Relaxed crystal structures

Ti4AgIn (Cmmm), relaxed in r2SCAN:
{"group": "Cmmm", "cell": {"a": 4.008, "b": 13.36, "c": 3.985}, "sites": [["Ti", "4i", 0, 0.3237, 0], ["Ti", "4j", 0, 0.1752, 0.5], ["Ag", "2a", 0, 0, 0], ["In", "2c", 0.5, 0, 0.5]]}

Ti4AgIn (P4/mmm), relaxed in r2SCAN:
{"group": "P4/mmm", "cell": {"a": 2.936, "c": 12.434}, "sites": [["Ag", "1a", 0, 0, 0], ["Ti", "2h", 0.5, 0.5, 0.1643], ["Ti", "2g", 0, 0, 0.3172], ["In", "1d", 0.5, 0.5, 0.5]]}

Ti2ZnAl (P4/mmm), relaxed in r2SCAN:
{"group": "P4/mmm", "cell": {"a": 3.907, "c": 4.151}, "sites": [["Ti", "2e", 0, 0.5, 0.5], ["Zn", "1a", 0, 0, 0], ["Al", "1c", 0.5, 0.5, 0]]}
